Relaxed structures: R-3m PdCoO2(0001) on Ia-3 In2O3(100)

15 cells of PdCoO2(0001) on 1 of In2O3(100), with [5-720] along [001]; the film is strained by +1.9% and −1.9% in the plane and +0.3% along its normal. The learned potential PET-MAD placed the film on the substrate, for up to three pairs of terminations. DFT then relaxed up to 6 Å on each side of the interface, with the rest of the substrate held and the rest of the film rigid, and the same atoms of each slab alone.

The interface (30 Co, 64 In, 156 O and 30 Pd atoms), relaxed in r2SCAN+rVV10:
280
Lattice="10.1503 0 0 0 10.1503 0 0 0 46.08" pbc="T T F"
O 9.063 6.175 6.938
In 9.81 7.582 8.146
In 8.007 5.124 8.355
In 4.911 7.549 8.464
O 1.586 8.314 8.59
In 2.464 0.05 8.678
O 6.762 7.004 8.698
O 3.758 1.6 9.043
O 6.848 0.972 9.237
O 9.254 3.575 9.153
O 3.711 6.112 9.244
O 8.887 9.05 9.234
O 6.502 4.15 9.427
O 4.015 9.008 9.544
O 1.096 1.173 9.688
O 9.12 6.37 9.817
In 7.719 2.528 10.264
In 5.231 0.528 10.378
In 2.558 7.486 10.492
In 7.685 7.775 10.541
In 2.567 2.405 10.609
In 5.186 5.231 10.577
In 10.044 4.728 10.689
In 10.078 9.917 10.663
O 3.969 3.799 11.48
O 1.167 6.225 11.5
O 6.163 8.992 11.459
O 9.011 1.278 11.552
O 1.588 8.976 11.744
O 6.661 6.248 11.797
O 3.58 1.018 11.859
O 6.303 1.668 11.92
O 1.238 3.496 11.852
O 8.538 3.937 11.923
O 3.912 6.586 11.945
O 8.939 8.676 12.077
In 7.537 0.091 12.722
In 2.576 5.068 12.731
In 5.429 7.638 13.028
In 4.767 2.494 13.079
In 9.784 2.545 13.078
In 0.34 7.61 13.06
In 7.593 5.089 13.395
In 2.547 10.12 13.385
O 8.582 1.111 14.248
O 1.201 1.568 14.158
O 6.276 3.507 14.158
O 3.507 3.964 14.248
O 1.568 6.186 14.248
O 8.949 6.643 14.158
O 3.874 8.582 14.158
O 6.643 9.04 14.248
O 3.964 1.201 14.615
O 9.04 3.874 14.615
O 6.186 6.276 14.615
O 1.111 8.949 14.615
In 0 0.34 15.585
In 2.538 2.538 15.585
In 7.613 2.538 15.585
In 5.075 4.735 15.585
In 0 5.415 15.585
In 2.538 7.613 15.585
In 7.613 7.613 15.585
In 5.075 9.81 15.585
O 6.186 1.201 16.555
O 1.111 3.874 16.555
O 3.964 6.276 16.555
O 9.04 8.949 16.555
O 1.568 1.111 16.922
O 6.643 3.964 16.922
O 8.582 6.186 16.922
O 3.507 9.04 16.922
O 8.949 1.568 17.012
O 3.874 3.507 17.012
O 1.201 6.643 17.012
O 6.276 8.582 17.012
In 7.613 0 17.782
In 2.538 5.075 17.782
In 0.34 2.538 18.122
In 5.415 2.538 18.122
In 4.735 7.613 18.122
In 9.81 7.613 18.122
In 2.538 0 18.463
In 7.613 5.075 18.463
O 3.874 1.568 19.233
O 8.949 3.507 19.233
O 6.276 6.643 19.233
O 1.201 8.582 19.233
O 6.643 1.111 19.323
O 1.568 3.964 19.323
O 3.507 6.186 19.323
O 8.582 9.04 19.323
O 1.111 1.201 19.691
O 6.186 3.874 19.691
O 9.04 6.276 19.691
O 3.964 8.949 19.691
In 5.075 0.34 20.66
In 2.538 2.538 20.66
In 7.613 2.538 20.66
In 0 4.735 20.66
In 5.075 5.415 20.66
In 2.538 7.613 20.66
In 7.613 7.613 20.66
In 0 9.81 20.66
O 9.04 1.201 21.63
O 3.964 3.874 21.63
O 1.111 6.276 21.63
O 6.186 8.949 21.63
O 3.507 1.111 21.997
O 8.582 3.964 21.997
O 6.643 6.186 21.997
O 1.568 9.04 21.997
O 6.276 1.568 22.087
O 1.201 3.507 22.087
O 3.874 6.643 22.087
O 8.949 8.582 22.087
In 7.605 0.009 22.881
In 2.535 5.072 22.91
In 4.742 2.528 23.185
In 9.841 2.539 23.195
In 0.351 7.63 23.185
In 5.382 7.622 23.18
In 7.619 5.092 23.503
In 2.551 10.113 23.513
O 1.218 1.516 24.295
O 6.274 3.565 24.269
O 3.823 8.523 24.34
O 8.627 1.135 24.409
O 3.574 3.908 24.38
O 1.554 6.276 24.382
O 8.893 6.698 24.361
O 6.55 9.041 24.371
O 3.978 1.113 24.744
O 9.065 3.932 24.709
O 1.11 8.953 24.73
O 6.196 6.278 24.757
In 7.623 2.65 25.615
In 0.026 0.274 25.715
In 2.617 2.384 25.688
In 5.076 4.772 25.741
In 10.113 5.598 25.706
In 7.496 7.662 25.663
In 4.908 9.642 25.832
In 2.478 7.696 25.863
O 1.349 4.009 26.073
O 6.265 1.07 26.278
O 8.914 8.943 26.488
O 3.843 6.205 26.589
O 1.313 1.219 27.143
O 6.592 3.943 27.096
O 8.726 1.765 27.246
O 3.872 3.385 27.183
O 1.028 6.838 27.199
O 6.139 8.409 27.208
O 3.275 9.203 27.164
O 9.131 4.91 27.45
In 0.166 3.064 27.51
In 2.415 5.074 27.58
In 7.572 10.065 27.574
In 5.541 2.257 27.839
Pd 3.082 8.735 29.138
Pd 0.541 7.394 29.182
Pd 1.153 0.688 29.25
Pd 6.964 4.157 29.303
Pd 5.241 6.184 29.323
Pd 7.841 6.965 29.313
Pd 5.776 8.688 29.276
Pd 3.776 1.023 29.369
Pd 9.533 4.987 29.407
Pd 8.897 2.1 29.452
Pd 1.573 3.498 29.545
Pd 4.152 3.694 29.461
Pd 9.062 9.39 29.527
Pd 6.59 0.911 29.678
Pd 2.752 6.284 29.716
O 0.989 0.304 31.321
O 0.304 7.677 31.3
O 3.004 8.397 31.297
O 5.708 9.017 31.339
O 9.076 2.274 31.436
O 7.051 4.296 31.366
O 9.763 4.981 31.414
O 5.034 6.321 31.398
O 7.744 7.021 31.385
O 3.688 0.958 31.454
O 1.652 2.955 31.538
O 4.339 3.649 31.462
O 2.317 5.61 31.55
O 8.387 9.74 31.455
O 6.37 1.642 31.55
Co 9.308 6.564 32.344
Co 4.561 7.912 32.332
Co 9.984 9.266 32.332
Co 2.535 9.938 32.332
Co 5.232 0.464 32.404
Co 7.942 1.147 32.44
Co 0.508 1.805 32.396
Co 3.212 2.491 32.437
Co 5.923 3.192 32.414
Co 8.617 3.857 32.372
Co 1.166 4.509 32.45
Co 3.894 5.205 32.431
Co 6.603 5.883 32.351
Co 1.854 7.242 32.356
Co 7.268 8.576 32.363
O 9.53 0.646 33.34
O 8.167 5.431 33.327
O 0.707 6.128 33.342
O 3.424 6.802 33.339
O 6.122 7.439 33.323
O 8.853 8.13 33.318
O 1.393 8.806 33.295
O 4.083 9.453 33.319
O 2.068 1.328 33.352
O 4.793 2.028 33.371
O 7.489 2.736 33.365
O 0.008 3.369 33.365
O 2.751 4.064 33.389
O 5.477 4.767 33.35
O 6.799 10.127 33.355
Pd 6.813 0.006 35.343
Pd 9.52 0.682 35.343
Pd 2.076 1.359 35.343
Pd 4.783 2.036 35.343
Pd 7.49 2.713 35.343
Pd 0.046 3.389 35.343
Pd 2.753 4.066 35.343
Pd 5.46 4.743 35.343
Pd 8.167 5.419 35.343
Pd 0.723 6.096 35.343
Pd 3.43 6.773 35.343
Pd 6.136 7.449 35.343
Pd 8.843 8.126 35.343
Pd 1.4 8.803 35.343
Pd 4.106 9.479 35.343
O 6.821 0.008 37.307
O 9.527 0.685 37.307
O 2.084 1.361 37.307
O 4.791 2.038 37.307
O 7.497 2.715 37.307
O 0.054 3.392 37.307
O 2.761 4.068 37.307
O 5.467 4.745 37.307
O 8.174 5.422 37.307
O 0.73 6.098 37.307
O 3.437 6.775 37.307
O 6.144 7.452 37.307
O 8.851 8.128 37.307
O 1.407 8.805 37.307
O 4.114 9.482 37.307
Co 0.942 0.22 38.294
Co 3.649 0.896 38.294
Co 6.356 1.573 38.294
Co 9.062 2.25 38.294
Co 1.619 2.926 38.294
Co 4.325 3.603 38.294
Co 7.032 4.28 38.294
Co 9.739 4.956 38.294
Co 2.295 5.633 38.294
Co 5.002 6.31 38.294
Co 7.709 6.987 38.294
Co 0.265 7.663 38.294
Co 2.972 8.34 38.294
Co 5.679 9.017 38.294
Co 8.386 9.693 38.294
O 5.219 0.436 39.162
O 7.926 1.113 39.162
O 0.482 1.789 39.162
O 3.189 2.466 39.162
O 5.896 3.143 39.162
O 8.602 3.819 39.162
O 1.159 4.496 39.162
O 3.865 5.173 39.162
O 6.572 5.849 39.162
O 9.279 6.526 39.162
O 1.835 7.203 39.162
O 4.542 7.88 39.162
O 7.249 8.556 39.162
O 9.956 9.233 39.162
O 2.512 9.91 39.162

The strained slab of R-3m PdCoO2(0001) alone (30 Co, 60 O and 30 Pd atoms), relaxed in r2SCAN+rVV10:
120
Lattice="10.1503 0 0 0 10.1503 0 0 0 23.04" pbc="T T F"
Pd 0.971 0.243 6.625
Pd 3.678 0.92 6.625
Pd 6.385 1.596 6.625
Pd 9.091 2.273 6.625
Pd 1.648 2.95 6.625
Pd 4.354 3.627 6.625
Pd 7.061 4.303 6.625
Pd 9.768 4.98 6.624
Pd 2.324 5.657 6.624
Pd 5.031 6.333 6.625
Pd 7.738 7.01 6.625
Pd 0.294 7.687 6.625
Pd 3.001 8.363 6.625
Pd 5.708 9.04 6.625
Pd 8.415 9.717 6.624
O 0.978 0.249 8.667
O 3.685 0.926 8.667
O 6.392 1.603 8.667
O 9.098 2.279 8.667
O 1.655 2.956 8.667
O 4.362 3.633 8.667
O 7.068 4.309 8.667
O 9.775 4.986 8.667
O 2.331 5.662 8.667
O 5.038 6.339 8.667
O 7.745 7.016 8.667
O 0.302 7.693 8.668
O 3.008 8.37 8.667
O 5.715 9.046 8.667
O 8.421 9.723 8.667
Co 5.252 0.463 9.625
Co 7.959 1.139 9.625
Co 0.515 1.816 9.625
Co 3.222 2.493 9.625
Co 5.928 3.17 9.625
Co 8.635 3.846 9.626
Co 1.192 4.523 9.626
Co 3.898 5.2 9.625
Co 6.605 5.876 9.625
Co 9.312 6.553 9.625
Co 1.869 7.229 9.625
Co 4.575 7.906 9.625
Co 7.282 8.583 9.626
Co 9.988 9.26 9.625
Co 2.545 9.936 9.626
O 6.818 -0.001 10.589
O 9.526 0.676 10.589
O 2.082 1.353 10.589
O 4.789 2.03 10.589
O 7.495 2.706 10.589
O 0.052 3.382 10.589
O 2.759 4.059 10.589
O 5.465 4.736 10.589
O 8.172 5.413 10.589
O 0.728 6.09 10.589
O 3.435 6.766 10.589
O 6.142 7.443 10.589
O 8.849 8.119 10.589
O 1.405 8.796 10.589
O 4.112 9.473 10.589
Pd 6.824 0.002 12.59
Pd 9.53 0.679 12.59
Pd 2.087 1.355 12.59
Pd 4.794 2.032 12.59
Pd 7.5 2.709 12.59
Pd 0.057 3.385 12.59
Pd 2.764 4.062 12.59
Pd 5.47 4.739 12.59
Pd 8.177 5.415 12.59
Pd 0.734 6.092 12.59
Pd 3.44 6.769 12.59
Pd 6.147 7.446 12.59
Pd 8.854 8.122 12.59
Pd 1.41 8.799 12.59
Pd 4.117 9.476 12.59
O 6.831 0.004 14.554
O 9.538 0.681 14.554
O 2.094 1.358 14.554
O 4.801 2.034 14.554
O 7.508 2.711 14.554
O 0.064 3.388 14.554
O 2.771 4.064 14.554
O 5.478 4.741 14.554
O 8.185 5.418 14.554
O 0.741 6.094 14.554
O 3.448 6.771 14.554
O 6.154 7.448 14.554
O 8.861 8.124 14.554
O 1.418 8.801 14.554
O 4.124 9.478 14.554
Co 0.953 0.216 15.541
Co 3.659 0.892 15.541
Co 6.366 1.569 15.541
Co 9.073 2.246 15.541
Co 1.629 2.922 15.541
Co 4.336 3.599 15.541
Co 7.043 4.276 15.541
Co 9.749 4.952 15.541
Co 2.306 5.629 15.541
Co 5.013 6.306 15.541
Co 7.719 6.983 15.541
Co 0.276 7.659 15.541
Co 2.983 8.336 15.541
Co 5.689 9.013 15.541
Co 8.396 9.689 15.541
O 5.229 0.432 16.408
O 7.936 1.109 16.408
O 0.493 1.785 16.408
O 3.199 2.462 16.408
O 5.906 3.139 16.408
O 8.613 3.816 16.408
O 1.169 4.492 16.408
O 3.876 5.169 16.408
O 6.583 5.846 16.408
O 9.29 6.522 16.408
O 1.846 7.199 16.408
O 4.553 7.876 16.408
O 7.259 8.552 16.408
O 9.966 9.229 16.408
O 2.523 9.906 16.408

The interface (30 Co, 64 In, 156 O and 30 Pd atoms), relaxed in r2SCAN+rVV10:
280
Lattice="10.1503 0 0 0 10.1503 0 0 0 48" pbc="T T F"
O 6.409 3.886 7.267
O 8.836 6.259 7.266
In 5.575 2.577 8.475
In 7.619 5.078 8.499
In 9.663 7.572 8.476
In 2.544 0 9.028
O 3.721 1.761 9.169
O 1.368 8.387 9.167
O 6.556 1.081 9.534
O 8.963 3.626 9.51
O 6.267 6.527 9.507
O 8.681 9.07 9.53
O 1.162 1.143 10.014
O 3.92 9.009 10.02
O 6.185 3.774 10.117
O 9.039 6.376 10.114
In 7.704 2.471 10.779
In 7.526 7.684 10.777
In 5.189 0.315 10.881
In 2.545 2.448 10.931
In 2.536 7.704 10.931
In 10.041 9.839 10.88
In 9.93 4.764 10.962
In 5.3 5.39 10.959
O 3.901 3.886 11.794
O 1.177 6.267 11.796
O 9.044 1.218 11.88
O 6.186 8.935 11.881
O 1.169 3.529 12.134
O 3.909 6.622 12.134
O 3.561 1.08 12.186
O 1.516 9.072 12.186
O 6.309 1.545 12.338
O 8.54 3.906 12.313
O 6.691 6.246 12.312
O 8.921 8.608 12.337
In 2.538 5.075 13.043
In 7.613 0.001 13.097
In 4.769 2.532 13.4
In 9.796 2.534 13.417
In 0.306 7.62 13.401
In 5.43 7.617 13.416
In 2.538 0 13.76
In 7.613 5.076 13.79
O 1.201 1.568 14.518
O 6.276 3.507 14.518
O 8.949 6.643 14.518
O 3.874 8.582 14.518
O 8.582 1.111 14.608
O 3.507 3.964 14.608
O 1.568 6.186 14.608
O 6.643 9.04 14.608
O 3.964 1.201 14.976
O 9.04 3.874 14.976
O 6.186 6.276 14.976
O 1.111 8.949 14.976
In 0 0.34 15.945
In 2.538 2.538 15.945
In 7.613 2.538 15.945
In 5.075 4.735 15.945
In 0 5.415 15.945
In 2.538 7.613 15.945
In 7.613 7.613 15.945
In 5.075 9.81 15.945
O 6.186 1.201 16.915
O 1.111 3.874 16.915
O 3.964 6.276 16.915
O 9.04 8.949 16.915
O 1.568 1.111 17.282
O 6.643 3.964 17.282
O 8.582 6.186 17.282
O 3.507 9.04 17.282
O 8.949 1.568 17.372
O 3.874 3.507 17.372
O 1.201 6.643 17.372
O 6.276 8.582 17.372
In 7.613 0 18.142
In 2.538 5.075 18.142
In 0.34 2.538 18.483
In 5.415 2.538 18.483
In 4.735 7.613 18.483
In 9.81 7.613 18.483
In 2.538 0 18.823
In 7.613 5.075 18.823
O 3.874 1.568 19.593
O 8.949 3.507 19.593
O 6.276 6.643 19.593
O 1.201 8.582 19.593
O 6.643 1.111 19.684
O 1.568 3.964 19.684
O 3.507 6.186 19.684
O 8.582 9.04 19.684
O 1.111 1.201 20.051
O 6.186 3.874 20.051
O 9.04 6.276 20.051
O 3.964 8.949 20.051
In 5.075 0.34 21.02
In 2.538 2.538 21.02
In 7.613 2.538 21.02
In 0 4.735 21.02
In 5.075 5.415 21.02
In 2.538 7.613 21.02
In 7.613 7.613 21.02
In 0 9.81 21.02
O 9.04 1.201 21.99
O 3.964 3.874 21.99
O 1.111 6.276 21.99
O 6.186 8.949 21.99
O 3.507 1.111 22.357
O 6.276 1.568 22.447
O 1.201 3.507 22.447
O 8.582 3.964 22.357
O 6.643 6.186 22.357
O 3.874 6.643 22.447
O 8.949 8.582 22.447
O 1.568 9.04 22.357
In 7.611 0.004 23.183
In 2.529 5.08 23.182
In 4.713 2.517 23.549
In 9.848 2.523 23.574
In 0.354 7.629 23.561
In 5.38 7.636 23.569
In 2.533 0.002 23.901
In 7.636 5.086 23.916
O 8.635 1.08 24.699
O 1.235 1.566 24.689
O 3.444 3.912 24.66
O 1.597 6.23 24.71
O 3.832 8.589 24.675
O 6.592 9.075 24.703
O 6.269 3.516 24.753
O 8.997 6.641 24.842
O 4 1.176 25.091
O 6.268 6.278 25.144
O 1.056 8.967 25.107
O 8.994 3.894 25.168
In 4.926 4.805 25.895
In 7.558 2.359 25.984
In 0.18 5.355 26.026
In 7.67 7.816 26.001
In 0.032 0.353 26.167
In 2.647 2.402 26.208
In 2.407 7.737 26.2
In 5.025 9.804 26.151
O 3.928 6.378 26.86
O 6.286 1.076 27.014
O 1.13 3.79 27.015
O 8.939 9.073 27.073
O 4.056 3.561 27.308
O 1.534 1.079 27.488
O 8.886 1.729 27.48
O 1.176 6.509 27.538
O 6.341 8.417 27.5
O 3.508 9.061 27.479
In 2.675 5.026 28.048
In 7.601 0.032 28.317
In 4.685 7.665 28.481
In 0.389 2.458 28.561
O 4.276 5.745 29.4
O 2.214 3.508 29.452
Pd 9.25 2.072 30.829
Pd 7.24 0.032 30.858
Pd 0.447 6.707 30.948
Pd 5.201 8.216 30.947
Pd 9.851 9.443 30.941
Pd 4.493 0.655 30.972
Pd 1.743 1.208 30.983
Pd 6.449 2.689 30.966
Pd 3.56 3.295 31.04
Pd 8.484 4.715 30.979
Pd 5.635 5.394 31.003
Pd 7.833 7.429 30.966
Pd 2.456 8.742 30.955
Pd 1.137 3.977 31.068
Pd 3.228 6.089 31.086
O 4.426 0.633 33.01
O 1.704 1.31 33.018
O 9.138 1.989 33.02
O 6.453 2.669 33.008
O 3.779 3.334 33.029
O 8.477 4.709 33.02
O 5.809 5.369 33.014
O 0.356 6.734 32.997
O 7.797 7.412 33.005
O 2.393 8.757 33.007
O 9.829 9.447 32.993
O 7.119 10.113 33.021
O 0.972 4.038 33.051
O 3.024 6.075 33.057
O 5.102 8.09 33.068
Co 8.683 0.433 33.976
Co 5.991 1.096 33.975
Co 3.281 1.777 33.973
Co 0.548 2.453 33.981
Co 8.016 3.128 33.975
Co 5.32 3.809 33.978
Co 2.591 4.484 33.983
Co 10.029 5.175 33.989
Co 7.341 5.845 33.974
Co 4.635 6.521 33.992
Co 1.91 7.202 33.987
Co 9.364 7.882 33.956
Co 6.661 8.555 33.992
Co 3.957 9.22 33.986
Co 1.242 9.902 33.963
O 2.803 0.216 34.937
O 0.109 0.886 34.937
O 7.549 1.567 34.944
O 4.844 2.243 34.94
O 2.138 2.915 34.936
O 9.57 3.598 34.948
O 6.88 4.281 34.942
O 4.165 4.94 34.938
O 1.451 5.629 34.947
O 8.899 6.328 34.94
O 6.2 6.973 34.946
O 3.485 7.657 34.949
O 0.768 8.346 34.936
O 8.238 9.01 34.939
O 5.521 9.692 34.951
Pd 2.817 0.213 36.939
Pd 0.11 0.889 36.939
Pd 7.554 1.566 36.939
Pd 4.847 2.243 36.939
Pd 2.14 2.92 36.939
Pd 9.584 3.596 36.939
Pd 6.877 4.273 36.939
Pd 4.17 4.95 36.939
Pd 1.464 5.626 36.939
Pd 8.907 6.303 36.939
Pd 6.2 6.98 36.939
Pd 3.494 7.656 36.939
Pd 0.787 8.333 36.939
Pd 8.23 9.01 36.939
Pd 5.524 9.687 36.939
O 2.824 0.211 38.903
O 0.118 0.887 38.903
O 7.561 1.564 38.903
O 4.854 2.241 38.903
O 2.148 2.917 38.903
O 9.591 3.594 38.903
O 6.884 4.271 38.903
O 4.178 4.947 38.903
O 1.471 5.624 38.903
O 8.914 6.301 38.903
O 6.208 6.977 38.903
O 3.501 7.654 38.903
O 0.794 8.331 38.903
O 8.238 9.008 38.903
O 5.531 9.684 38.903
Co 7.096 -0.001 39.89
Co 4.389 0.676 39.89
Co 1.683 1.352 39.89
Co 9.126 2.029 39.89
Co 6.419 2.706 39.89
Co 3.712 3.383 39.89
Co 1.006 4.059 39.89
Co 8.449 4.736 39.89
Co 5.743 5.412 39.89
Co 3.036 6.089 39.89
Co 0.329 6.766 39.89
Co 7.773 7.443 39.89
Co 5.066 8.119 39.89
Co 2.359 8.796 39.89
Co 9.803 9.473 39.89
O 8.666 0.459 40.758
O 5.959 1.136 40.758
O 3.253 1.813 40.758
O 0.546 2.49 40.758
O 7.989 3.166 40.758
O 5.283 3.843 40.758
O 2.576 4.519 40.758
O 10.019 5.196 40.758
O 7.313 5.873 40.758
O 4.606 6.55 40.758
O 1.899 7.226 40.758
O 9.343 7.903 40.758
O 6.636 8.58 40.758
O 3.929 9.256 40.758
O 1.222 9.933 40.758

The interface (30 Co, 64 In, 156 O and 30 Pd atoms), relaxed in r2SCAN+rVV10:
280
Lattice="10.1503 0 0 0 10.1503 0 0 0 46.08" pbc="T T F"
O 9.063 6.175 6.572
In 9.81 7.582 7.78
In 8.007 5.124 7.989
In 4.911 7.549 8.099
O 1.586 8.314 8.224
In 2.464 0.05 8.313
O 6.762 7.004 8.332
O 3.758 1.6 8.677
O 9.254 3.575 8.787
O 6.848 0.972 8.871
O 3.711 6.112 8.878
O 8.887 9.05 8.868
O 6.502 4.15 9.061
O 4.015 9.008 9.179
O 1.096 1.173 9.322
O 9.12 6.37 9.451
In 7.719 2.528 9.898
In 5.231 0.528 10.013
In 2.558 7.486 10.126
In 2.567 2.405 10.243
In 5.186 5.231 10.211
In 7.685 7.775 10.175
In 10.044 4.728 10.323
In 10.078 9.917 10.297
O 3.969 3.799 11.115
O 1.167 6.225 11.134
O 6.163 8.992 11.093
O 9.011 1.278 11.186
O 6.661 6.248 11.431
O 1.588 8.976 11.378
O 3.58 1.018 11.493
O 1.238 3.496 11.486
O 6.303 1.668 11.554
O 8.538 3.937 11.557
O 3.912 6.586 11.579
O 8.939 8.676 11.711
In 7.537 0.091 12.356
In 2.576 5.068 12.365
In 4.767 2.494 12.714
In 9.784 2.545 12.712
In 0.34 7.61 12.694
In 5.429 7.638 12.662
In 7.593 5.089 13.03
In 2.547 10.12 13.019
O 1.201 1.568 13.792
O 6.276 3.507 13.792
O 8.949 6.643 13.792
O 3.874 8.582 13.792
O 8.582 1.111 13.883
O 3.507 3.964 13.883
O 1.568 6.186 13.883
O 6.643 9.04 13.883
O 3.964 1.201 14.25
O 9.04 3.874 14.25
O 6.186 6.276 14.25
O 1.111 8.949 14.25
In 0 0.34 15.219
In 2.538 2.538 15.219
In 7.613 2.538 15.219
In 5.075 4.735 15.219
In 0 5.415 15.219
In 2.538 7.613 15.219
In 7.613 7.613 15.219
In 5.075 9.81 15.219
O 6.186 1.201 16.189
O 1.111 3.874 16.189
O 3.964 6.276 16.189
O 9.04 8.949 16.189
O 1.568 1.111 16.556
O 8.949 1.568 16.646
O 3.874 3.507 16.646
O 6.643 3.964 16.556
O 8.582 6.186 16.556
O 1.201 6.643 16.646
O 6.276 8.582 16.646
O 3.507 9.04 16.556
In 7.613 0 17.416
In 2.538 5.075 17.416
In 0.34 2.538 17.757
In 5.415 2.538 17.757
In 4.735 7.613 17.757
In 9.81 7.613 17.757
In 2.538 0 18.097
In 7.613 5.075 18.097
O 3.874 1.568 18.867
O 8.949 3.507 18.867
O 6.276 6.643 18.867
O 1.201 8.582 18.867
O 6.643 1.111 18.958
O 1.568 3.964 18.958
O 3.507 6.186 18.958
O 8.582 9.04 18.958
O 1.111 1.201 19.325
O 6.186 3.874 19.325
O 9.04 6.276 19.325
O 3.964 8.949 19.325
In 5.075 0.34 20.294
In 2.538 2.538 20.294
In 7.613 2.538 20.294
In 0 4.735 20.294
In 5.075 5.415 20.294
In 2.538 7.613 20.294
In 7.613 7.613 20.294
In 0 9.81 20.294
O 9.04 1.201 21.264
O 3.964 3.874 21.264
O 1.111 6.276 21.264
O 6.186 8.949 21.264
O 3.507 1.111 21.631
O 8.582 3.964 21.631
O 6.643 6.186 21.631
O 1.568 9.04 21.631
O 6.276 1.568 21.721
O 1.201 3.507 21.721
O 3.874 6.643 21.721
O 8.949 8.582 21.721
In 7.599 0.025 22.486
In 2.56 5.065 22.487
In 9.838 2.528 22.846
In 4.802 2.568 22.815
In 0.328 7.584 22.821
In 5.375 7.649 22.849
In 7.604 5.07 23.183
In 2.589 10.092 23.178
O 1.247 1.489 23.923
O 8.57 1.161 24.036
O 6.332 3.502 23.953
O 3.577 3.958 24.003
O 1.586 6.193 23.959
O 6.575 9.123 23.983
O 8.933 6.637 24.084
O 3.86 8.561 24.084
O 4.136 1.162 24.349
O 1.099 8.878 24.345
O 9.07 3.913 24.388
O 6.2 6.315 24.367
In 10.083 0.184 25.25
In 2.748 2.438 25.273
In 0.123 5.391 25.281
In 7.511 7.727 25.31
In 5.122 4.799 25.392
In 7.731 2.573 25.481
In 2.465 7.627 25.499
In 5.066 9.838 25.535
O 1.044 3.504 25.914
O 3.887 6.259 26.294
O 8.951 8.872 26.274
O 2.006 0.598 26.437
O 6.365 1.229 26.612
O 6.75 4.08 26.62
O 2.982 9.645 26.608
O 1.147 6.433 26.718
O 6.215 8.589 26.735
O 9.243 1.396 26.812
O 3.917 3.452 26.785
O 1.175 3.604 27.374
In 2.664 5.185 27.565
In 7.67 9.899 27.597
In 5.643 2.848 27.867
In 0.819 1.611 27.982
O 8.108 0.694 29.529
O 8.805 8.227 29.549
O 0.702 0.129 29.579
O 5.433 1.477 29.569
O 2.66 2.089 29.585
O 0.02 2.748 29.634
O 7.411 3.428 29.577
O 4.777 4.101 29.56
O 2.101 4.848 29.582
O 9.501 5.489 29.59
O 6.802 6.178 29.603
O 4.072 6.825 29.568
O 1.411 7.52 29.612
O 6.158 8.909 29.561
O 3.41 9.553 29.605
Co 6.566 0.282 30.548
Co 3.844 0.961 30.52
Co 8.579 2.314 30.53
Co 3.194 3.664 30.547
Co 0.473 4.368 30.521
Co 7.93 5.04 30.489
Co 5.24 5.721 30.508
Co 9.962 7.064 30.477
Co 7.258 7.735 30.499
Co 4.554 8.418 30.473
Co 1.863 9.082 30.505
Co 9.272 9.751 30.539
Co 5.9 3.005 30.623
Co 2.538 6.409 30.551
Co 1.156 1.65 30.659
O 2.319 0.489 31.52
O 9.709 1.173 31.526
O 7.042 1.851 31.517
O 4.306 2.524 31.518
O 1.633 3.245 31.524
O 9.065 3.876 31.478
O 6.376 4.583 31.507
O 3.68 5.232 31.496
O 0.939 5.925 31.483
O 8.403 6.597 31.472
O 5.684 7.278 31.475
O 3.001 7.965 31.486
O 0.277 8.633 31.482
O 7.713 9.298 31.496
O 5.007 9.982 31.481
Pd 2.316 0.503 33.489
Pd 9.733 1.181 33.49
Pd 7.046 1.864 33.487
Pd 4.321 2.536 33.487
Pd 1.635 3.233 33.49
Pd 9.075 3.886 33.471
Pd 6.374 4.58 33.481
Pd 3.67 5.244 33.476
Pd 0.943 5.925 33.469
Pd 8.399 6.598 33.464
Pd 5.689 7.275 33.466
Pd 2.989 7.959 33.473
Pd 0.276 8.631 33.469
Pd 7.718 9.305 33.477
Pd 5.014 9.983 33.47
O 2.307 0.513 35.48
O 9.751 1.19 35.48
O 7.044 1.866 35.48
O 4.337 2.543 35.48
O 1.63 3.22 35.48
O 9.074 3.896 35.48
O 6.367 4.573 35.48
O 3.66 5.25 35.48
O 0.954 5.926 35.48
O 8.397 6.603 35.48
O 5.69 7.28 35.48
O 2.984 7.957 35.48
O 0.277 8.633 35.48
O 7.72 9.31 35.48
O 5.014 9.986 35.48
Co 0.741 0.048 36.436
Co 8.185 0.724 36.436
Co 5.478 1.401 36.436
Co 2.771 2.078 36.436
Co 0.064 2.754 36.436
Co 7.508 3.431 36.436
Co 4.801 4.108 36.436
Co 2.094 4.785 36.436
Co 9.538 5.461 36.436
Co 6.831 6.138 36.436
Co 4.125 6.815 36.436
Co 1.418 7.491 36.436
Co 8.861 8.168 36.436
Co 6.155 8.845 36.436
Co 3.448 9.521 36.436
O 6.618 0.261 37.375
O 3.911 0.938 37.375
O 1.204 1.615 37.375
O 8.648 2.291 37.375
O 5.941 2.968 37.375
O 3.234 3.645 37.375
O 0.527 4.321 37.375
O 7.971 4.998 37.375
O 5.264 5.675 37.375
O 2.558 6.351 37.375
O 10.001 7.028 37.375
O 7.294 7.705 37.375
O 4.588 8.381 37.375
O 1.881 9.058 37.375
O 9.324 9.735 37.375
Pd 6.623 0.28 39.44
Pd 3.916 0.957 39.44
Pd 1.21 1.634 39.44
Pd 8.653 2.311 39.44
Pd 5.946 2.987 39.44
Pd 3.24 3.664 39.44
Pd 0.533 4.34 39.44
Pd 7.976 5.017 39.44
Pd 5.27 5.694 39.44
Pd 2.563 6.371 39.44
Pd 10.006 7.047 39.44
Pd 7.3 7.724 39.44
Pd 4.593 8.401 39.44
Pd 1.886 9.077 39.44
Pd 9.33 9.754 39.44
